Relaxed structures from a DFT study of C on Si's site next to interstitial H in Si (Fd-3m)

They can include metastable forms and reference structures, such as a clean host or a free molecule. Learned potentials proposed many of the starting structures, and made any amorphous part.

The perfect supercell (Si512), relaxed in r2SCAN:
512
Lattice="21.7769 0 0 0 0 21.7769 0 -21.7769 0" pbc="T T T"
Si 2.722 -19.054 0
Si 8.166 -19.054 0
Si 13.61 -19.055 0
Si 19.055 -19.055 0
Si 0 -16.332 0
Si 5.444 -16.332 0
Si 10.888 -16.332 0
Si 16.332 -16.332 0
Si 2.722 -13.61 0
Si 8.166 -13.61 0
Si 13.61 -13.61 0
Si 19.055 -13.61 0
Si 0 -10.888 0
Si 5.444 -10.888 0
Si 10.888 -10.888 0
Si 16.332 -10.888 0
Si 2.722 -8.166 0
Si 8.166 -8.166 0
Si 13.61 -8.166 0
Si 19.055 -8.166 0
Si 0 -5.444 0
Si 5.444 -5.444 0
Si 10.888 -5.444 0
Si 16.332 -5.444 0
Si 2.722 -2.722 0
Si 8.166 -2.722 0
Si 13.61 -2.722 0
Si 19.055 -2.722 0
Si 0 0 0
Si 5.444 0 0
Si 10.888 0 0
Si 16.332 0 0
Si 1.361 -20.416 1.361
Si 6.805 -20.416 1.361
Si 12.249 -20.416 1.361
Si 17.693 -20.416 1.361
Si 4.083 -17.694 1.361
Si 9.527 -17.694 1.361
Si 14.971 -17.694 1.361
Si 20.415 -17.694 1.361
Si 1.361 -14.971 1.361
Si 6.805 -14.971 1.361
Si 12.249 -14.971 1.361
Si 17.693 -14.971 1.361
Si 4.083 -12.249 1.361
Si 9.527 -12.249 1.361
Si 14.971 -12.249 1.361
Si 20.415 -12.249 1.361
Si 1.361 -9.527 1.361
Si 6.805 -9.527 1.361
Si 12.249 -9.527 1.361
Si 17.693 -9.527 1.361
Si 4.083 -6.805 1.361
Si 9.527 -6.805 1.361
Si 14.971 -6.805 1.361
Si 20.415 -6.805 1.361
Si 1.361 -4.083 1.361
Si 6.805 -4.083 1.361
Si 12.249 -4.083 1.361
Si 17.693 -4.083 1.361
Si 4.083 -1.361 1.361
Si 9.527 -1.361 1.361
Si 14.971 -1.361 1.361
Si 20.415 -1.361 1.361
Si 0 -19.055 2.722
Si 5.444 -19.055 2.722
Si 10.888 -19.055 2.722
Si 16.332 -19.055 2.722
Si 2.722 -16.332 2.722
Si 8.166 -16.332 2.722
Si 13.61 -16.332 2.722
Si 19.055 -16.332 2.722
Si 0 -13.61 2.722
Si 5.444 -13.61 2.722
Si 10.888 -13.61 2.722
Si 16.332 -13.61 2.722
Si 2.722 -10.888 2.722
Si 8.166 -10.888 2.722
Si 13.61 -10.888 2.722
Si 19.055 -10.888 2.722
Si 0 -8.166 2.722
Si 5.444 -8.166 2.722
Si 10.888 -8.166 2.722
Si 16.332 -8.166 2.722
Si 2.722 -5.444 2.722
Si 8.166 -5.444 2.722
Si 13.61 -5.444 2.722
Si 19.055 -5.444 2.722
Si 0 -2.722 2.722
Si 5.444 -2.722 2.722
Si 10.888 -2.722 2.722
Si 16.332 -2.722 2.722
Si 2.722 0 2.722
Si 8.166 0 2.722
Si 13.61 0 2.722
Si 19.055 0 2.722
Si 4.083 -20.416 4.083
Si 9.527 -20.416 4.083
Si 14.971 -20.416 4.083
Si 20.415 -20.416 4.083
Si 1.361 -17.694 4.083
Si 6.805 -17.694 4.083
Si 12.249 -17.694 4.083
Si 17.693 -17.694 4.083
Si 4.083 -14.972 4.083
Si 9.527 -14.971 4.083
Si 14.971 -14.971 4.083
Si 20.415 -14.971 4.083
Si 1.361 -12.249 4.083
Si 6.805 -12.249 4.083
Si 12.249 -12.249 4.083
Si 17.693 -12.249 4.083
Si 4.083 -9.527 4.083
Si 9.527 -9.527 4.083
Si 14.971 -9.527 4.083
Si 20.416 -9.527 4.083
Si 1.361 -6.805 4.083
Si 6.805 -6.805 4.083
Si 12.249 -6.805 4.083
Si 17.693 -6.805 4.083
Si 4.083 -4.083 4.083
Si 9.527 -4.083 4.083
Si 14.971 -4.083 4.083
Si 20.415 -4.083 4.083
Si 1.361 -1.361 4.083
Si 6.805 -1.361 4.083
Si 12.249 -1.361 4.083
Si 17.693 -1.361 4.083
Si 2.722 -19.055 5.444
Si 8.166 -19.055 5.444
Si 13.61 -19.055 5.444
Si 19.055 -19.055 5.444
Si 0 -16.332 5.444
Si 5.444 -16.332 5.444
Si 10.888 -16.332 5.444
Si 16.332 -16.332 5.444
Si 2.722 -13.61 5.444
Si 8.166 -13.61 5.444
Si 13.61 -13.61 5.444
Si 19.055 -13.61 5.444
Si 0 -10.888 5.444
Si 5.444 -10.888 5.444
Si 10.888 -10.888 5.444
Si 16.332 -10.888 5.444
Si 2.722 -8.166 5.444
Si 8.166 -8.166 5.444
Si 13.61 -8.166 5.444
Si 19.055 -8.166 5.444
Si 0 -5.444 5.444
Si 5.444 -5.444 5.444
Si 10.888 -5.444 5.444
Si 16.332 -5.444 5.444
Si 2.722 -2.722 5.444
Si 8.166 -2.722 5.444
Si 13.61 -2.722 5.444
Si 19.055 -2.722 5.444
Si 0 0 5.444
Si 5.444 0 5.444
Si 10.888 0 5.444
Si 16.332 0 5.444
Si 1.361 -20.416 6.805
Si 6.805 -20.416 6.805
Si 12.249 -20.416 6.805
Si 17.693 -20.416 6.805
Si 4.083 -17.694 6.805
Si 9.527 -17.694 6.805
Si 14.971 -17.694 6.805
Si 20.415 -17.694 6.805
Si 1.361 -14.971 6.805
Si 6.805 -14.972 6.805
Si 12.249 -14.971 6.805
Si 17.693 -14.971 6.805
Si 4.083 -12.249 6.805
Si 9.527 -12.249 6.805
Si 14.971 -12.249 6.805
Si 20.416 -12.249 6.805
Si 1.361 -9.527 6.805
Si 6.805 -9.527 6.805
Si 12.249 -9.527 6.805
Si 17.693 -9.527 6.805
Si 4.083 -6.805 6.805
Si 9.527 -6.805 6.805
Si 14.971 -6.805 6.805
Si 20.415 -6.805 6.805
Si 1.361 -4.083 6.805
Si 6.805 -4.083 6.805
Si 12.249 -4.083 6.805
Si 17.693 -4.083 6.805
Si 4.083 -1.361 6.805
Si 9.527 -1.361 6.805
Si 14.971 -1.361 6.805
Si 20.415 -1.361 6.805
Si 0 -19.055 8.166
Si 5.444 -19.055 8.166
Si 10.888 -19.055 8.166
Si 16.332 -19.055 8.166
Si 2.722 -16.332 8.166
Si 8.166 -16.332 8.166
Si 13.61 -16.332 8.166
Si 19.055 -16.332 8.166
Si 0 -13.61 8.166
Si 5.444 -13.61 8.166
Si 10.888 -13.61 8.166
Si 16.332 -13.61 8.166
Si 2.722 -10.888 8.166
Si 8.166 -10.888 8.166
Si 13.61 -10.888 8.166
Si 19.055 -10.888 8.166
Si 0 -8.166 8.166
Si 5.444 -8.166 8.166
Si 10.888 -8.166 8.166
Si 16.332 -8.166 8.166
Si 2.722 -5.444 8.166
Si 8.166 -5.444 8.166
Si 13.61 -5.444 8.166
Si 19.055 -5.444 8.166
Si 0 -2.722 8.166
Si 5.444 -2.722 8.166
Si 10.888 -2.722 8.166
Si 16.332 -2.722 8.166
Si 2.722 0 8.166
Si 8.166 0 8.166
Si 13.61 0 8.166
Si 19.055 0 8.166
Si 4.083 -20.416 9.527
Si 9.527 -20.416 9.527
Si 14.971 -20.416 9.527
Si 20.415 -20.416 9.527
Si 1.361 -17.694 9.527
Si 6.805 -17.694 9.527
Si 12.249 -17.694 9.527
Si 17.693 -17.694 9.527
Si 4.083 -14.972 9.527
Si 9.527 -14.972 9.527
Si 14.971 -14.971 9.527
Si 20.415 -14.971 9.527
Si 1.361 -12.249 9.527
Si 6.805 -12.249 9.527
Si 12.249 -12.249 9.527
Si 17.693 -12.249 9.527
Si 4.083 -9.527 9.527
Si 9.527 -9.527 9.527
Si 14.971 -9.527 9.527
Si 20.415 -9.527 9.527
Si 1.361 -6.805 9.527
Si 6.805 -6.805 9.527
Si 12.249 -6.805 9.527
Si 17.693 -6.805 9.527
Si 4.083 -4.083 9.527
Si 9.527 -4.083 9.527
Si 14.971 -4.083 9.527
Si 20.415 -4.083 9.527
Si 1.361 -1.361 9.527
Si 6.805 -1.361 9.527
Si 12.249 -1.361 9.527
Si 17.693 -1.361 9.527
Si 2.722 -19.055 10.888
Si 8.166 -19.055 10.888
Si 13.61 -19.055 10.888
Si 19.055 -19.055 10.888
Si 0 -16.332 10.888
Si 5.444 -16.332 10.888
Si 10.888 -16.332 10.888
Si 16.332 -16.332 10.888
Si 2.722 -13.61 10.888
Si 8.166 -13.61 10.888
Si 13.61 -13.61 10.888
Si 19.055 -13.61 10.888
Si 0 -10.888 10.888
Si 5.444 -10.888 10.888
Si 10.888 -10.888 10.888
Si 16.332 -10.888 10.888
Si 2.722 -8.166 10.888
Si 8.166 -8.166 10.888
Si 13.61 -8.166 10.888
Si 19.055 -8.166 10.888
Si 0 -5.444 10.888
Si 5.444 -5.444 10.888
Si 10.888 -5.444 10.888
Si 16.332 -5.444 10.888
Si 2.722 -2.722 10.888
Si 8.166 -2.722 10.888
Si 13.61 -2.722 10.888
Si 19.055 -2.722 10.888
Si 0 0 10.888
Si 5.444 0 10.888
Si 10.888 0 10.888
Si 16.332 0 10.888
Si 1.361 -20.416 12.249
Si 6.805 -20.416 12.249
Si 12.249 -20.416 12.249
Si 17.693 -20.416 12.249
Si 4.083 -17.694 12.249
Si 9.527 -17.694 12.249
Si 14.971 -17.694 12.249
Si 20.415 -17.694 12.249
Si 1.361 -14.971 12.249
Si 6.805 -14.972 12.249
Si 12.249 -14.971 12.249
Si 17.693 -14.971 12.249
Si 4.083 -12.249 12.249
Si 9.527 -12.249 12.249
Si 14.971 -12.249 12.249
Si 20.415 -12.249 12.249
Si 1.361 -9.527 12.249
Si 6.805 -9.527 12.249
Si 12.249 -9.527 12.249
Si 17.693 -9.527 12.249
Si 4.083 -6.805 12.249
Si 9.527 -6.805 12.249
Si 14.971 -6.805 12.249
Si 20.415 -6.805 12.249
Si 1.361 -4.083 12.249
Si 6.805 -4.083 12.249
Si 12.249 -4.083 12.249
Si 17.693 -4.083 12.249
Si 4.083 -1.361 12.249
Si 9.527 -1.361 12.249
Si 14.971 -1.361 12.249
Si 20.415 -1.361 12.249
Si 0 -19.055 13.61
Si 5.444 -19.054 13.61
Si 10.888 -19.055 13.61
Si 16.332 -19.055 13.61
Si 2.722 -16.332 13.61
Si 8.166 -16.332 13.61
Si 13.61 -16.332 13.61
Si 19.055 -16.332 13.61
Si 0 -13.61 13.61
Si 5.444 -13.61 13.61
Si 10.888 -13.61 13.61
Si 16.332 -13.61 13.61
Si 2.722 -10.888 13.61
Si 8.166 -10.888 13.61
Si 13.61 -10.888 13.61
Si 19.055 -10.888 13.61
Si 0 -8.166 13.61
Si 5.444 -8.166 13.61
Si 10.888 -8.166 13.61
Si 16.332 -8.166 13.61
Si 2.722 -5.444 13.61
Si 8.166 -5.444 13.61
Si 13.61 -5.444 13.61
Si 19.055 -5.444 13.61
Si 0 -2.722 13.61
Si 5.444 -2.722 13.61
Si 10.888 -2.722 13.61
Si 16.332 -2.722 13.61
Si 2.722 0 13.61
Si 8.166 0 13.61
Si 13.61 0 13.61
Si 19.055 0 13.61
Si 4.083 -20.416 14.972
Si 9.527 -20.416 14.972
Si 14.971 -20.416 14.972
Si 20.416 -20.416 14.972
Si 1.361 -17.694 14.972
Si 6.805 -17.694 14.972
Si 12.249 -17.694 14.972
Si 17.693 -17.694 14.972
Si 4.083 -14.971 14.972
Si 9.527 -14.971 14.972
Si 14.971 -14.971 14.972
Si 20.415 -14.971 14.972
Si 1.361 -12.249 14.972
Si 6.805 -12.249 14.972
Si 12.249 -12.249 14.972
Si 17.693 -12.249 14.972
Si 4.083 -9.527 14.971
Si 9.527 -9.527 14.972
Si 14.971 -9.527 14.972
Si 20.415 -9.527 14.972
Si 1.361 -6.805 14.972
Si 6.805 -6.805 14.972
Si 12.249 -6.805 14.972
Si 17.693 -6.805 14.972
Si 4.083 -4.083 14.972
Si 9.527 -4.083 14.972
Si 14.971 -4.083 14.972
Si 20.415 -4.083 14.972
Si 1.361 -1.361 14.972
Si 6.805 -1.361 14.972
Si 12.249 -1.361 14.972
Si 17.693 -1.361 14.972
Si 2.722 -19.055 16.332
Si 8.166 -19.055 16.332
Si 13.61 -19.055 16.332
Si 19.055 -19.055 16.332
Si 0 -16.332 16.332
Si 5.444 -16.332 16.332
Si 10.888 -16.332 16.332
Si 16.332 -16.332 16.332
Si 2.722 -13.61 16.332
Si 8.166 -13.61 16.332
Si 13.61 -13.61 16.332
Si 19.055 -13.61 16.332
Si 0 -10.888 16.332
Si 5.444 -10.888 16.332
Si 10.888 -10.888 16.332
Si 16.332 -10.888 16.333
Si 2.722 -8.166 16.332
Si 8.166 -8.166 16.332
Si 13.61 -8.166 16.333
Si 19.055 -8.166 16.332
Si 0 -5.444 16.332
Si 5.444 -5.444 16.332
Si 10.888 -5.444 16.332
Si 16.332 -5.444 16.332
Si 2.722 -2.722 16.332
Si 8.166 -2.722 16.333
Si 13.61 -2.722 16.332
Si 19.055 -2.722 16.332
Si 0 0 16.332
Si 5.444 0 16.333
Si 10.888 0 16.332
Si 16.332 0 16.332
Si 1.361 -20.416 17.694
Si 6.805 -20.416 17.694
Si 12.249 -20.416 17.694
Si 17.693 -20.416 17.694
Si 4.083 -17.694 17.694
Si 9.527 -17.694 17.694
Si 14.971 -17.694 17.694
Si 20.415 -17.694 17.694
Si 1.361 -14.971 17.694
Si 6.805 -14.971 17.694
Si 12.249 -14.971 17.694
Si 17.693 -14.971 17.694
Si 4.083 -12.249 17.694
Si 9.527 -12.249 17.694
Si 14.971 -12.249 17.694
Si 20.415 -12.249 17.694
Si 1.361 -9.527 17.694
Si 6.805 -9.527 17.694
Si 12.249 -9.527 17.694
Si 17.693 -9.527 17.694
Si 4.083 -6.805 17.694
Si 9.527 -6.805 17.694
Si 14.971 -6.805 17.694
Si 20.415 -6.805 17.694
Si 1.361 -4.083 17.694
Si 6.805 -4.083 17.694
Si 12.249 -4.083 17.694
Si 17.693 -4.083 17.694
Si 4.083 -1.361 17.694
Si 9.527 -1.361 17.694
Si 14.971 -1.361 17.694
Si 20.416 -1.361 17.694
Si 0 -19.055 19.055
Si 5.444 -19.054 19.055
Si 10.888 -19.055 19.055
Si 16.332 -19.055 19.055
Si 2.722 -16.332 19.055
Si 8.166 -16.332 19.055
Si 13.61 -16.332 19.055
Si 19.055 -16.332 19.055
Si 0 -13.61 19.055
Si 5.444 -13.61 19.055
Si 10.888 -13.61 19.055
Si 16.332 -13.61 19.055
Si 2.722 -10.888 19.055
Si 8.166 -10.888 19.055
Si 13.61 -10.888 19.055
Si 19.055 -10.888 19.055
Si 0 -8.166 19.055
Si 5.444 -8.166 19.055
Si 10.888 -8.166 19.055
Si 16.332 -8.166 19.055
Si 2.722 -5.444 19.055
Si 8.166 -5.444 19.055
Si 13.61 -5.444 19.055
Si 19.055 -5.444 19.055
Si 0 -2.722 19.055
Si 5.444 -2.722 19.055
Si 10.888 -2.722 19.055
Si 16.332 -2.722 19.055
Si 2.722 0 19.055
Si 8.166 0 19.055
Si 13.61 0 19.055
Si 19.055 0 19.055
Si 4.083 -20.416 20.416
Si 9.527 -20.416 20.416
Si 14.971 -20.416 20.416
Si 20.415 -20.416 20.416
Si 1.361 -17.694 20.416
Si 6.805 -17.694 20.416
Si 12.249 -17.694 20.416
Si 17.693 -17.694 20.416
Si 4.083 -14.971 20.416
Si 9.527 -14.971 20.416
Si 14.971 -14.972 20.416
Si 20.415 -14.971 20.416
Si 1.361 -12.249 20.416
Si 6.805 -12.249 20.416
Si 12.249 -12.249 20.416
Si 17.693 -12.249 20.416
Si 4.083 -9.527 20.416
Si 9.527 -9.527 20.416
Si 14.971 -9.527 20.416
Si 20.415 -9.527 20.416
Si 1.361 -6.805 20.416
Si 6.805 -6.805 20.416
Si 12.249 -6.805 20.416
Si 17.693 -6.805 20.416
Si 4.083 -4.083 20.416
Si 9.527 -4.083 20.416
Si 14.971 -4.083 20.416
Si 20.416 -4.083 20.416
Si 1.361 -1.361 20.416
Si 6.805 -1.361 20.416
Si 12.249 -1.361 20.416
Si 17.693 -1.361 20.416
